Relaxed structures from a DFT study of an adlayer of CHC on W(110)

They can include metastable forms and reference structures, such as a clean host or a free molecule. Learned potentials proposed many of the starting structures, and made any amorphous part.

A slab (C2HW64), relaxed in rev-vdW-DF2 with the first 32 atoms held:
67
Lattice="10.9878 0 0 -3.6626 10.3594 0 0 0 25" pbc="T T F"
W 0 0 6
W 2.747 0 6
W 5.494 0 6
W 8.241 0 6
W -0.916 2.59 6
W 1.831 2.59 6
W 4.578 2.59 6
W 7.325 2.59 6
W -1.831 5.18 6
W 0.916 5.18 6
W 3.663 5.18 6
W 6.41 5.18 6
W -2.747 7.769 6
W 0 7.769 6
W 2.747 7.769 6
W 5.494 7.769 6
W 0.916 1.295 8.243
W 3.663 1.295 8.243
W 6.41 1.295 8.243
W 9.156 1.295 8.243
W 0 3.885 8.243
W 2.747 3.885 8.243
W 5.494 3.885 8.243
W 8.241 3.885 8.243
W -0.916 6.475 8.243
W 1.831 6.475 8.243
W 4.578 6.475 8.243
W 7.325 6.475 8.243
W -1.831 9.064 8.243
W 0.916 9.064 8.243
W 3.663 9.064 8.243
W 6.41 9.064 8.243
W 2.746 0.001 10.484
W 5.491 0.002 10.49
W 8.242 -0.001 10.495
W 1.823 2.594 10.503
W 4.576 2.592 10.486
W 7.322 2.591 10.49
W 10.062 2.573 10.463
W -1.829 5.174 10.502
W 0.915 5.181 10.497
W 3.656 5.186 10.503
W 6.408 5.181 10.484
W -2.742 7.766 10.491
W 0.006 7.769 10.502
W 2.76 7.785 10.463
W 5.497 7.768 10.491
W -3.66 10.357 10.491
W 9.166 1.306 12.645
W 8.225 3.888 12.644
W 0.908 9.078 12.644
W 3.655 9.052 12.645
W 0.927 1.271 12.659
W 3.658 1.298 12.656
W 6.413 1.292 12.652
W -0.012 3.857 12.686
W 2.776 3.864 12.706
W 5.49 3.888 12.656
W 1.853 6.495 12.686
W 4.605 6.472 12.659
W 7.314 6.475 12.664
W -1.836 9.075 12.664
W 6.401 9.071 12.661
W -0.973 6.515 12.754
C 0.328 5.595 13.979
C 1.466 4.79 14.202
H 1.81 4.547 15.221

A slab (C4H2W64), relaxed in rev-vdW-DF2 with the first 32 atoms held:
70
Lattice="10.9878 0 0 -3.6626 10.3594 0 0 0 25" pbc="T T F"
W 0 0 6
W 2.747 0 6
W 5.494 0 6
W 8.241 0 6
W -0.916 2.59 6
W 1.831 2.59 6
W 4.578 2.59 6
W 7.325 2.59 6
W -1.831 5.18 6
W 0.916 5.18 6
W 3.663 5.18 6
W 6.41 5.18 6
W -2.747 7.769 6
W 0 7.769 6
W 2.747 7.769 6
W 5.494 7.769 6
W 0.916 1.295 8.243
W 3.663 1.295 8.243
W 6.41 1.295 8.243
W 9.156 1.295 8.243
W 0 3.885 8.243
W 2.747 3.885 8.243
W 5.494 3.885 8.243
W 8.241 3.885 8.243
W -0.916 6.475 8.243
W 1.831 6.475 8.243
W 4.578 6.475 8.243
W 7.325 6.475 8.243
W -1.831 9.064 8.243
W 0.916 9.064 8.243
W 3.663 9.064 8.243
W 6.41 9.064 8.243
W 0 0.001 10.491
W 8.244 0.019 10.468
W -0.914 2.59 10.487
W 1.84 2.578 10.501
W 4.583 2.59 10.496
W 7.321 2.601 10.497
W -1.831 5.181 10.491
W 0.909 5.165 10.461
W 3.664 5.177 10.518
W 6.413 5.199 10.468
W -2.746 7.769 10.487
W 0.009 7.758 10.501
W 2.752 7.77 10.496
W 5.49 7.781 10.496
W -0.922 10.345 10.461
W 1.833 10.357 10.519
W 0.006 3.89 12.643
W 8.261 3.879 12.642
W -1.826 9.07 12.643
W 6.429 9.059 12.642
W 0.884 1.296 12.655
W 3.645 1.272 12.693
W 6.47 1.295 12.741
W 9.164 1.287 12.652
W 2.705 3.878 12.684
W 5.509 3.905 12.702
W -0.947 6.475 12.655
W 1.815 6.451 12.692
W 4.638 6.474 12.741
W 7.333 6.467 12.652
W 0.873 9.058 12.683
W 3.679 9.085 12.702
C 5.157 2.171 13.992
C 3.326 7.351 13.992
C 4.02 2.984 14.208
C 2.188 8.163 14.207
H 3.68 3.244 15.224
H 1.847 8.423 15.222

A slab (C4H2W64), relaxed in rev-vdW-DF2 with the first 32 atoms held:
70
Lattice="10.9878 0 0 -3.6626 10.3594 0 0 0 25" pbc="T T F"
W 0 0 6
W 2.747 0 6
W 5.494 0 6
W 8.241 0 6
W -0.916 2.59 6
W 1.831 2.59 6
W 4.578 2.59 6
W 7.325 2.59 6
W -1.831 5.18 6
W 0.916 5.18 6
W 3.663 5.18 6
W 6.41 5.18 6
W -2.747 7.769 6
W 0 7.769 6
W 2.747 7.769 6
W 5.494 7.769 6
W 0.916 1.295 8.243
W 3.663 1.295 8.243
W 6.41 1.295 8.243
W 9.156 1.295 8.243
W 0 3.885 8.243
W 2.747 3.885 8.243
W 5.494 3.885 8.243
W 8.241 3.885 8.243
W -0.916 6.475 8.243
W 1.831 6.475 8.243
W 4.578 6.475 8.243
W 7.325 6.475 8.243
W -1.831 9.064 8.243
W 0.916 9.064 8.243
W 3.663 9.064 8.243
W 6.41 9.064 8.243
W 2.762 0.011 10.466
W 5.507 0 10.498
W 8.256 0.011 10.462
W -0.913 2.587 10.487
W 1.831 2.59 10.492
W 4.576 2.592 10.487
W 7.325 2.59 10.49
W 0.901 5.169 10.466
W 3.649 5.185 10.501
W 6.395 5.168 10.463
W 9.144 5.18 10.498
W -2.747 7.768 10.494
W 0 7.77 10.52
W 2.747 7.771 10.494
W 5.494 7.77 10.519
W -3.649 10.354 10.501
W 6.403 1.316 12.638
W 9.156 1.284 12.643
W 5.494 3.898 12.643
W 8.25 3.864 12.638
W 0.902 1.324 12.66
W 3.652 1.304 12.651
W 0.012 3.876 12.651
W 2.76 3.857 12.66
W -0.883 6.407 12.727
W 4.576 6.44 12.703
W 1.828 6.452 12.696
W 7.3 6.46 12.696
W -1.827 9.086 12.695
W 0.883 9.132 12.727
W 3.688 9.081 12.696
W 6.412 9.1 12.703
C -2.161 7.348 13.975
C 2.161 8.191 13.975
C 3.3 7.387 14.221
C 7.688 8.152 14.22
H 3.634 7.158 15.246
H 7.353 8.38 15.245

A slab (C4H2W64), relaxed in rev-vdW-DF2 with the first 32 atoms held:
70
Lattice="10.9878 0 0 -3.6626 10.3594 0 0 0 25" pbc="T T F"
W 0 0 6
W 2.747 0 6
W 5.494 0 6
W 8.241 0 6
W -0.916 2.59 6
W 1.831 2.59 6
W 4.578 2.59 6
W 7.325 2.59 6
W -1.831 5.18 6
W 0.916 5.18 6
W 3.663 5.18 6
W 6.41 5.18 6
W -2.747 7.769 6
W 0 7.769 6
W 2.747 7.769 6
W 5.494 7.769 6
W 0.916 1.295 8.243
W 3.663 1.295 8.243
W 6.41 1.295 8.243
W 9.156 1.295 8.243
W 0 3.885 8.243
W 2.747 3.885 8.243
W 5.494 3.885 8.243
W 8.241 3.885 8.243
W -0.916 6.475 8.243
W 1.831 6.475 8.243
W 4.578 6.475 8.243
W 7.325 6.475 8.243
W -1.831 9.064 8.243
W 0.916 9.064 8.243
W 3.663 9.064 8.243
W 6.41 9.064 8.243
W 2.748 -0.001 10.499
W 5.498 0.006 10.509
W 8.248 0.016 10.46
W -0.911 2.586 10.494
W 1.842 2.587 10.502
W 4.591 2.602 10.46
W 7.327 2.592 10.49
W 0.903 5.168 10.46
W 3.652 5.183 10.502
W 6.405 5.183 10.494
W 9.155 5.178 10.49
W -0.004 7.764 10.509
W 2.746 7.77 10.499
W 5.487 7.779 10.502
W 8.234 7.754 10.46
W -3.656 10.35 10.502
W 9.133 1.285 12.648
W 0.001 3.91 12.648
W 2.747 3.885 12.631
W 5.492 3.86 12.647
W 7.348 6.484 12.648
W 6.41 9.064 12.631
W 0.856 1.337 12.749
W 3.685 1.303 12.698
W 6.426 1.318 12.657
W 8.241 3.885 12.659
W 4.638 6.433 12.749
W -0.932 6.452 12.657
W 1.809 6.467 12.698
W -1.831 9.041 12.698
W 0.916 9.065 12.737
W 3.662 9.089 12.698
C 2.14 0.429 13.987
C 3.353 7.341 13.988
C 2.22 8.142 14.255
C -0.389 9.987 14.255
H 1.921 8.353 15.293
H -0.09 9.776 15.293

A slab (C4H2W64), relaxed in rev-vdW-DF2 with the first 32 atoms held:
70
Lattice="10.9878 0 0 -3.6626 10.3594 0 0 0 25" pbc="T T F"
W 0 0 6
W 2.747 0 6
W 5.494 0 6
W 8.241 0 6
W -0.916 2.59 6
W 1.831 2.59 6
W 4.578 2.59 6
W 7.325 2.59 6
W -1.831 5.18 6
W 0.916 5.18 6
W 3.663 5.18 6
W 6.41 5.18 6
W -2.747 7.769 6
W 0 7.769 6
W 2.747 7.769 6
W 5.494 7.769 6
W 0.916 1.295 8.243
W 3.663 1.295 8.243
W 6.41 1.295 8.243
W 9.156 1.295 8.243
W 0 3.885 8.243
W 2.747 3.885 8.243
W 5.494 3.885 8.243
W 8.241 3.885 8.243
W -0.916 6.475 8.243
W 1.831 6.475 8.243
W 4.578 6.475 8.243
W 7.325 6.475 8.243
W -1.831 9.064 8.243
W 0.916 9.064 8.243
W 3.663 9.064 8.243
W 6.41 9.064 8.243
W 0 0 10.489
W 5.484 0.002 10.5
W 8.238 0.002 10.494
W 1.833 2.585 10.515
W 4.575 2.592 10.506
W 7.32 2.599 10.5
W 10.064 2.575 10.458
W -1.823 5.171 10.502
W 0.917 5.178 10.495
W 3.667 5.18 10.515
W 6.417 5.192 10.462
W -2.745 7.769 10.489
W 0.011 7.764 10.502
W 2.758 7.782 10.458
W 5.494 7.769 10.489
W -0.925 10.348 10.462
W 0.897 1.285 12.644
W 9.182 1.304 12.647
W 8.234 3.884 12.642
W 4.581 6.495 12.644
W 7.315 6.461 12.641
W 3.662 9.038 12.647
W -1.821 9.079 12.641
W 0.914 9.072 12.642
W 6.48 1.246 12.743
W 3.649 1.27 12.708
W -0.016 3.866 12.692
W 5.513 3.906 12.709
W -0.96 6.506 12.7
W 1.844 6.497 12.692
W 6.414 9.062 12.652
W 2.777 3.863 12.81
C 5.216 2.139 13.994
C 1.464 4.792 14.001
C 0.325 5.597 14.208
C 4.089 2.936 14.281
H -0.026 5.845 15.224
H 3.793 3.145 15.318

A slab (C6H3W64), relaxed in rev-vdW-DF2 with the first 32 atoms held:
73
Lattice="10.9878 0 0 -3.6626 10.3594 0 0 0 25" pbc="T T F"
W 0 0 6
W 2.747 0 6
W 5.494 0 6
W 8.241 0 6
W -0.916 2.59 6
W 1.831 2.59 6
W 4.578 2.59 6
W 7.325 2.59 6
W -1.831 5.18 6
W 0.916 5.18 6
W 3.663 5.18 6
W 6.41 5.18 6
W -2.747 7.769 6
W 0 7.769 6
W 2.747 7.769 6
W 5.494 7.769 6
W 0.916 1.295 8.243
W 3.663 1.295 8.243
W 6.41 1.295 8.243
W 9.156 1.295 8.243
W 0 3.885 8.243
W 2.747 3.885 8.243
W 5.494 3.885 8.243
W 8.241 3.885 8.243
W -0.916 6.475 8.243
W 1.831 6.475 8.243
W 4.578 6.475 8.243
W 7.325 6.475 8.243
W -1.831 9.064 8.243
W 0.916 9.064 8.243
W 3.663 9.064 8.243
W 6.41 9.064 8.243
W 6.403 5.184 10.447
W -0.913 10.357 10.44
W 8.246 0.014 10.465
W -0.913 2.588 10.476
W 1.838 2.578 10.503
W 4.581 2.591 10.501
W 7.321 2.601 10.496
W 0.904 5.17 10.465
W 3.661 5.175 10.513
W 9.144 5.18 10.496
W -2.747 7.767 10.501
W 0.004 7.765 10.514
W 2.751 7.766 10.492
W 5.498 7.773 10.513
W -3.649 10.357 10.503
W 1.837 10.357 10.514
W 9.169 1.287 12.646
W 0.012 3.875 12.646
W 8.267 3.866 12.627
W 0.871 1.326 12.662
W 3.64 1.258 12.686
W 6.468 1.298 12.738
W 2.71 3.876 12.684
W 5.517 3.913 12.699
W -0.899 6.419 12.739
W 7.306 6.443 12.699
W 1.823 6.454 12.707
W 4.602 6.458 12.728
W -1.804 9.098 12.686
W 0.897 9.078 12.666
W 3.679 9.079 12.707
W 6.405 9.102 12.684
C 5.154 2.169 13.984
C -2.159 7.367 13.984
C 3.325 7.361 14.006
C 4.018 2.98 14.203
C 2.182 8.169 14.22
C 7.686 8.167 14.203
H 3.675 3.238 15.218
H 1.83 8.418 15.233
H 7.329 8.405 15.219

A slab (C6H3W64), relaxed in rev-vdW-DF2 with the first 32 atoms held:
73
Lattice="10.9878 0 0 -3.6626 10.3594 0 0 0 25" pbc="T T F"
W 0 0 6
W 2.747 0 6
W 5.494 0 6
W 8.241 0 6
W -0.916 2.59 6
W 1.831 2.59 6
W 4.578 2.59 6
W 7.325 2.59 6
W -1.831 5.18 6
W 0.916 5.18 6
W 3.663 5.18 6
W 6.41 5.18 6
W -2.747 7.769 6
W 0 7.769 6
W 2.747 7.769 6
W 5.494 7.769 6
W 0.916 1.295 8.243
W 3.663 1.295 8.243
W 6.41 1.295 8.243
W 9.156 1.295 8.243
W 0 3.885 8.243
W 2.747 3.885 8.243
W 5.494 3.885 8.243
W 8.241 3.885 8.243
W -0.916 6.475 8.243
W 1.831 6.475 8.243
W 4.578 6.475 8.243
W 7.325 6.475 8.243
W -1.831 9.064 8.243
W 0.916 9.064 8.243
W 3.663 9.064 8.243
W 6.41 9.064 8.243
W 9.152 5.183 10.44
W 1.836 10.356 10.444
W 0.008 0.014 10.463
W 8.245 0.002 10.514
W -0.919 2.601 10.496
W 1.835 2.587 10.477
W 4.586 2.579 10.504
W 7.325 2.592 10.499
W 0.904 5.179 10.496
W 3.652 5.168 10.463
W 6.407 5.179 10.517
W -2.748 7.772 10.517
W -0.002 7.769 10.499
W 2.747 7.766 10.514
W 5.494 7.769 10.489
W -0.901 10.355 10.504
W 0.931 1.284 12.646
W 0.029 3.864 12.623
W 2.761 3.873 12.645
W 3.622 1.323 12.662
W 6.386 1.274 12.69
W 9.227 1.294 12.722
W 5.466 3.868 12.704
W 8.255 3.926 12.692
W -0.95 6.445 12.692
W 1.855 6.409 12.722
W 4.58 6.452 12.703
W 7.324 6.475 12.7
W -1.825 9.097 12.705
W 0.928 9.093 12.69
W 3.616 9.097 12.701
W 6.432 9.069 12.703
C 7.914 2.183 13.967
C 0.578 7.35 13.966
C 4.906 8.185 13.975
C 6.779 2.986 14.217
C 6.042 7.382 14.241
C -0.557 8.152 14.217
H 6.453 3.225 15.243
H -0.891 8.378 15.243
H 6.363 7.156 15.271

A slab (C6H3W64), relaxed in rev-vdW-DF2 with the first 32 atoms held:
73
Lattice="10.9878 0 0 -3.6626 10.3594 0 0 0 25" pbc="T T F"
W 0 0 6
W 2.747 0 6
W 5.494 0 6
W 8.241 0 6
W -0.916 2.59 6
W 1.831 2.59 6
W 4.578 2.59 6
W 7.325 2.59 6
W -1.831 5.18 6
W 0.916 5.18 6
W 3.663 5.18 6
W 6.41 5.18 6
W -2.747 7.769 6
W 0 7.769 6
W 2.747 7.769 6
W 5.494 7.769 6
W 0.916 1.295 8.243
W 3.663 1.295 8.243
W 6.41 1.295 8.243
W 9.156 1.295 8.243
W 0 3.885 8.243
W 2.747 3.885 8.243
W 5.494 3.885 8.243
W 8.241 3.885 8.243
W -0.916 6.475 8.243
W 1.831 6.475 8.243
W 4.578 6.475 8.243
W 7.325 6.475 8.243
W -1.831 9.064 8.243
W 0.916 9.064 8.243
W 3.663 9.064 8.243
W 6.41 9.064 8.243
W 8.246 -0.001 10.441
W 0.911 5.184 10.445
W 2.755 0.013 10.469
W 5.505 0.002 10.5
W -0.91 2.59 10.501
W 1.829 2.602 10.498
W 4.577 2.591 10.477
W 7.333 2.579 10.5
W 3.65 5.185 10.501
W 6.4 5.168 10.458
W 9.154 5.175 10.512
W -2.744 7.77 10.49
W 0 7.774 10.512
W 2.747 7.772 10.499
W 5.494 7.766 10.514
W -3.657 10.357 10.515
W 6.367 1.32 12.641
W 2.779 3.857 12.643
W 5.496 3.892 12.639
W 0.971 1.297 12.741
W 3.665 1.302 12.655
W 9.138 1.253 12.687
W 0.027 3.913 12.694
W 8.197 3.874 12.681
W -0.884 6.449 12.711
W 1.815 6.447 12.69
W 4.573 6.437 12.702
W 7.307 6.46 12.7
W -1.827 9.076 12.71
W 0.891 9.126 12.725
W 3.695 9.097 12.69
W 6.403 9.07 12.684
C -0.345 2.175 13.981
C -2.174 7.346 13.989
C 2.172 8.188 13.967
C 9.508 2.986 14.198
C 3.308 7.386 14.214
C 7.677 8.155 14.233
H 9.171 3.246 15.215
H 3.643 7.161 15.24
H 7.353 8.396 15.258

A slab (C6H3W64), relaxed in rev-vdW-DF2 with the first 32 atoms held:
73
Lattice="10.9878 0 0 -3.6626 10.3594 0 0 0 25" pbc="T T F"
W 0 0 6
W 2.747 0 6
W 5.494 0 6
W 8.241 0 6
W -0.916 2.59 6
W 1.831 2.59 6
W 4.578 2.59 6
W 7.325 2.59 6
W -1.831 5.18 6
W 0.916 5.18 6
W 3.663 5.18 6
W 6.41 5.18 6
W -2.747 7.769 6
W 0 7.769 6
W 2.747 7.769 6
W 5.494 7.769 6
W 0.916 1.295 8.243
W 3.663 1.295 8.243
W 6.41 1.295 8.243
W 9.156 1.295 8.243
W 0 3.885 8.243
W 2.747 3.885 8.243
W 5.494 3.885 8.243
W 8.241 3.885 8.243
W -0.916 6.475 8.243
W 1.831 6.475 8.243
W 4.578 6.475 8.243
W 7.325 6.475 8.243
W -1.831 9.064 8.243
W 0.916 9.064 8.243
W 3.663 9.064 8.243
W 6.41 9.064 8.243
W 5.487 0.007 10.531
W 8.24 0.02 10.466
W -0.906 2.584 10.49
W 1.852 2.576 10.521
W 4.597 2.606 10.473
W 7.324 2.604 10.493
W -1.827 5.175 10.487
W 0.911 5.165 10.462
W 3.662 5.18 10.519
W 6.416 5.205 10.462
W 8.232 7.75 10.454
W -0.002 7.758 10.507
W 2.747 7.774 10.502
W 5.485 7.787 10.495
W -0.926 10.343 10.475
W -3.658 10.351 10.5
W 0.005 3.905 12.648
W 8.257 3.881 12.638
W 7.343 6.477 12.627
W 6.41 9.06 12.626
W 3.663 1.282 12.723
W 6.482 1.301 12.747
W 9.147 1.286 12.654
W 2.71 3.889 12.689
W 5.51 3.902 12.683
W -0.932 6.451 12.651
W 1.816 6.465 12.703
W 4.641 6.476 12.735
W -1.832 9.043 12.677
W 0.896 9.045 12.736
W 3.659 9.084 12.72
W 0.836 1.328 12.756
C 2.093 0.399 14.005
C 5.203 2.199 14.01
C 3.343 7.336 14.002
C 4.062 3.007 14.205
C 2.21 8.144 14.266
C -0.433 9.958 14.255
H 3.682 3.245 15.214
H 1.917 8.366 15.303
H -0.108 9.758 15.289

A slab (C8H4W64), relaxed in rev-vdW-DF2 with the first 32 atoms held:
76
Lattice="10.9878 0 0 -3.6626 10.3594 0 0 0 25" pbc="T T F"
W 0 0 6
W 2.747 0 6
W 5.494 0 6
W 8.241 0 6
W -0.916 2.59 6
W 1.831 2.59 6
W 4.578 2.59 6
W 7.325 2.59 6
W -1.831 5.18 6
W 0.916 5.18 6
W 3.663 5.18 6
W 6.41 5.18 6
W -2.747 7.769 6
W 0 7.769 6
W 2.747 7.769 6
W 5.494 7.769 6
W 0.916 1.295 8.243
W 3.663 1.295 8.243
W 6.41 1.295 8.243
W 9.156 1.295 8.243
W 0 3.885 8.243
W 2.747 3.885 8.243
W 5.494 3.885 8.243
W 8.241 3.885 8.243
W -0.916 6.475 8.243
W 1.831 6.475 8.243
W 4.578 6.475 8.243
W 7.325 6.475 8.243
W -1.831 9.064 8.243
W 0.916 9.064 8.243
W 3.663 9.064 8.243
W 6.41 9.064 8.243
W 2.744 0.002 10.447
W 8.238 0.002 10.447
W 0.912 5.182 10.447
W 6.406 5.182 10.447
W -0.914 2.588 10.495
W 1.833 2.592 10.508
W 4.58 2.588 10.495
W 7.327 2.592 10.508
W 3.661 5.177 10.508
W 9.155 5.177 10.508
W -2.745 7.768 10.495
W 0.002 7.772 10.507
W 2.749 7.768 10.495
W 5.496 7.772 10.508
W 1.83 10.357 10.508
W 7.324 10.357 10.508
W 0.932 1.284 12.725
W 3.648 1.266 12.7
W 6.426 1.283 12.724
W 9.141 1.266 12.7
W 0.021 3.909 12.7
W 2.734 3.894 12.663
W 5.516 3.908 12.7
W 8.228 3.894 12.663
W 1.816 6.447 12.7
W 7.31 6.447 12.7
W -0.9 6.464 12.725
W 4.594 6.463 12.725
W -1.809 9.088 12.7
W 0.903 9.073 12.664
W 3.684 9.088 12.7
W 6.397 9.073 12.663
C -0.343 2.184 13.998
C 5.151 2.185 13.998
C -2.174 7.364 13.999
C 3.32 7.364 13.998
C 4.01 2.99 14.215
C 9.505 2.99 14.216
C 2.18 8.169 14.216
C 7.674 8.169 14.216
H 3.659 3.238 15.23
H 9.154 3.237 15.231
H 1.83 8.416 15.231
H 7.323 8.417 15.231

A slab (C8H4W64), relaxed in rev-vdW-DF2 with the first 32 atoms held:
76
Lattice="10.9878 0 0 -3.6626 10.3594 0 0 0 25" pbc="T T F"
W 0 0 6
W 2.747 0 6
W 5.494 0 6
W 8.241 0 6
W -0.916 2.59 6
W 1.831 2.59 6
W 4.578 2.59 6
W 7.325 2.59 6
W -1.831 5.18 6
W 0.916 5.18 6
W 3.663 5.18 6
W 6.41 5.18 6
W -2.747 7.769 6
W 0 7.769 6
W 2.747 7.769 6
W 5.494 7.769 6
W 0.916 1.295 8.243
W 3.663 1.295 8.243
W 6.41 1.295 8.243
W 9.156 1.295 8.243
W 0 3.885 8.243
W 2.747 3.885 8.243
W 5.494 3.885 8.243
W 8.241 3.885 8.243
W -0.916 6.475 8.243
W 1.831 6.475 8.243
W 4.578 6.475 8.243
W 7.325 6.475 8.243
W -1.831 9.064 8.243
W 0.916 9.064 8.243
W 3.663 9.064 8.243
W 6.41 9.064 8.243
W 1.83 2.591 10.443
W 7.327 2.589 10.443
W 0.002 7.768 10.444
W 5.492 7.771 10.443
W 0.002 -0.001 10.491
W 2.747 0 10.516
W 5.492 0.001 10.492
W 8.241 0 10.505
W -0.916 2.59 10.505
W 4.578 2.59 10.516
W 0.916 5.18 10.505
W 3.664 5.179 10.491
W 6.41 5.179 10.516
W 9.155 5.181 10.491
W -2.747 7.77 10.517
W 2.747 7.77 10.505
W 0.942 1.31 12.696
W 3.667 1.292 12.7
W 6.416 1.326 12.697
W 9.121 1.321 12.693
W 0.035 3.86 12.693
W 2.739 3.854 12.696
W 5.49 3.887 12.7
W 8.214 3.868 12.696
W -0.908 6.505 12.696
W 1.796 6.5 12.693
W 4.604 6.491 12.696
W 7.329 6.472 12.7
W 0.889 9.048 12.697
W 3.698 9.039 12.693
W 6.402 9.033 12.696
W -1.835 9.067 12.699
C 10.404 0.412 13.969
C -1.249 4.769 13.969
C 3.08 5.591 13.969
C 2.414 9.948 13.969
C 4.943 0.39 14.235
C 4.214 4.789 14.235
C 8.605 5.57 14.235
C -3.112 9.97 14.234
H 4.623 0.616 15.265
H 4.533 4.562 15.265
H 8.285 5.796 15.265
H -2.792 9.743 15.264

A slab (C8H4W64), relaxed in rev-vdW-DF2 with the first 32 atoms held:
76
Lattice="10.9878 0 0 -3.6626 10.3594 0 0 0 25" pbc="T T F"
W 0 0 6
W 2.747 0 6
W 5.494 0 6
W 8.241 0 6
W -0.916 2.59 6
W 1.831 2.59 6
W 4.578 2.59 6
W 7.325 2.59 6
W -1.831 5.18 6
W 0.916 5.18 6
W 3.663 5.18 6
W 6.41 5.18 6
W -2.747 7.769 6
W 0 7.769 6
W 2.747 7.769 6
W 5.494 7.769 6
W 0.916 1.295 8.243
W 3.663 1.295 8.243
W 6.41 1.295 8.243
W 9.156 1.295 8.243
W 0 3.885 8.243
W 2.747 3.885 8.243
W 5.494 3.885 8.243
W 8.241 3.885 8.243
W -0.916 6.475 8.243
W 1.831 6.475 8.243
W 4.578 6.475 8.243
W 7.325 6.475 8.243
W -1.831 9.064 8.243
W 0.916 9.064 8.243
W 3.663 9.064 8.243
W 6.41 9.064 8.243
W 5.494 0 10.442
W 3.662 5.18 10.441
W 0 0 10.451
W 2.746 0.006 10.509
W -0.916 2.59 10.503
W 1.828 2.591 10.493
W 4.578 2.59 10.51
W 7.329 2.589 10.493
W -1.831 5.18 10.451
W 0.915 5.186 10.509
W 6.41 5.174 10.509
W -2.747 7.769 10.503
W -0.003 7.771 10.493
W 2.747 7.769 10.51
W 5.497 7.769 10.493
W 4.579 10.353 10.509
W 0.901 1.276 12.7
W 3.662 1.294 12.681
W 6.388 1.265 12.69
W 9.178 1.277 12.709
W -0.022 3.903 12.709
W 2.768 3.915 12.69
W 5.494 3.886 12.681
W 8.255 3.903 12.7
W 4.557 6.445 12.69
W -0.93 6.456 12.7
W 1.831 6.473 12.681
W 7.347 6.456 12.709
W -1.853 9.083 12.709
W 0.937 9.094 12.69
W 3.663 9.066 12.681
W 6.424 9.084 12.7
C 7.891 2.169 13.985
C 1.266 3.01 13.985
C 6.06 7.35 13.985
C -0.566 8.19 13.985
C 2.401 2.204 14.229
C 6.756 2.976 14.229
C 0.57 7.384 14.229
C 4.924 8.155 14.229
H 2.727 1.967 15.255
H 6.431 3.214 15.255
H 0.895 7.146 15.255
H 4.598 8.392 15.255

A slab (C8H4W64), relaxed in rev-vdW-DF2 with the first 32 atoms held:
76
Lattice="10.9878 0 0 -3.6626 10.3594 0 0 0 25" pbc="T T F"
W 0 0 6
W 2.747 0 6
W 5.494 0 6
W 8.241 0 6
W -0.916 2.59 6
W 1.831 2.59 6
W 4.578 2.59 6
W 7.325 2.59 6
W -1.831 5.18 6
W 0.916 5.18 6
W 3.663 5.18 6
W 6.41 5.18 6
W -2.747 7.769 6
W 0 7.769 6
W 2.747 7.769 6
W 5.494 7.769 6
W 0.916 1.295 8.243
W 3.663 1.295 8.243
W 6.41 1.295 8.243
W 9.156 1.295 8.243
W 0 3.885 8.243
W 2.747 3.885 8.243
W 5.494 3.885 8.243
W 8.241 3.885 8.243
W -0.916 6.475 8.243
W 1.831 6.475 8.243
W 4.578 6.475 8.243
W 7.325 6.475 8.243
W -1.831 9.064 8.243
W 0.916 9.064 8.243
W 3.663 9.064 8.243
W 6.41 9.064 8.243
W -0.917 2.592 10.445
W -2.748 7.77 10.441
W 2.744 7.77 10.446
W 2.748 0.001 10.494
W 5.492 0.001 10.505
W 8.24 0 10.491
W 10.986 -0.001 10.514
W 1.831 2.584 10.51
W 4.578 2.59 10.451
W 7.324 2.591 10.505
W -1.828 5.181 10.506
W 0.92 5.176 10.493
W 3.667 5.182 10.509
W 6.409 5.178 10.494
W -0.001 7.767 10.506
W 5.494 7.771 10.514
W 0.913 1.298 12.681
W 3.676 1.316 12.704
W 6.377 1.318 12.696
W 9.179 1.31 12.695
W -0.011 3.853 12.694
W 2.76 3.875 12.726
W 5.478 3.865 12.705
W 8.269 3.869 12.707
W -0.925 6.481 12.662
W 1.856 6.495 12.694
W 4.573 6.475 12.68
W 7.343 6.508 12.693
W -1.857 9.037 12.694
W 0.939 9.044 12.707
W 3.655 9.037 12.694
W 6.402 9.069 12.701
C 7.659 0.411 13.974
C 1.486 4.776 13.999
C 6.997 4.785 13.982
C -0.349 9.938 13.981
C 2.179 0.385 14.225
C 0.346 5.582 14.218
C 5.857 5.586 14.225
C 5.131 9.968 14.241
H 1.85 0.626 15.249
H 0.001 5.826 15.235
H 5.519 5.816 15.248
H 5.446 9.745 15.274

A slab (C10H5W64), relaxed in rev-vdW-DF2 with the first 32 atoms held:
79
Lattice="10.9878 0 0 -3.6626 10.3594 0 0 0 25" pbc="T T F"
W 0 0 6
W 2.747 0 6
W 5.494 0 6
W 8.241 0 6
W -0.916 2.59 6
W 1.831 2.59 6
W 4.578 2.59 6
W 7.325 2.59 6
W -1.831 5.18 6
W 0.916 5.18 6
W 3.663 5.18 6
W 6.41 5.18 6
W -2.747 7.769 6
W 0 7.769 6
W 2.747 7.769 6
W 5.494 7.769 6
W 0.916 1.295 8.243
W 3.663 1.295 8.243
W 6.41 1.295 8.243
W 9.156 1.295 8.243
W 0 3.885 8.243
W 2.747 3.885 8.243
W 5.494 3.885 8.243
W 8.241 3.885 8.243
W -0.916 6.475 8.243
W 1.831 6.475 8.243
W 4.578 6.475 8.243
W 7.325 6.475 8.243
W -1.831 9.064 8.243
W 0.916 9.064 8.243
W 3.663 9.064 8.243
W 6.41 9.064 8.243
W -1.827 5.177 10.429
W 3.665 5.179 10.448
W -3.661 10.358 10.448
W 8.237 0.006 10.532
W 1.834 2.588 10.501
W 4.583 2.587 10.519
W 7.336 2.612 10.463
W 10.071 2.583 10.506
W 0.922 5.183 10.506
W 6.408 5.182 10.494
W -0.018 7.752 10.463
W 2.74 7.772 10.532
W 5.487 7.774 10.502
W 8.238 7.771 10.494
W -0.912 10.356 10.519
W 1.835 10.357 10.457
W 0.901 1.279 12.705
W 3.657 1.299 12.74
W 6.396 1.285 12.716
W 9.169 1.302 12.677
W -0.012 3.894 12.713
W 2.757 3.904 12.705
W 5.464 3.923 12.706
W 8.257 3.905 12.668
W 7.366 6.446 12.674
W -0.93 6.453 12.669
W 1.83 6.46 12.676
W 4.57 6.452 12.709
W -1.878 9.08 12.707
W 0.92 9.08 12.716
W 6.429 9.08 12.709
W 3.713 9.029 12.821
C 1.243 3.006 14.006
C 6.745 3.055 13.993
C 6.122 7.325 13.982
C -0.632 8.161 13.993
C 2.424 9.94 14.046
C 7.883 2.249 14.205
C 0.508 7.358 14.205
C 4.95 0.385 14.27
C 2.375 2.206 14.282
C 5.004 8.117 14.314
H 8.22 1.967 15.218
H 0.887 7.134 15.217
H 4.632 0.61 15.302
H 2.665 2.003 15.324
H 4.737 8.308 15.363
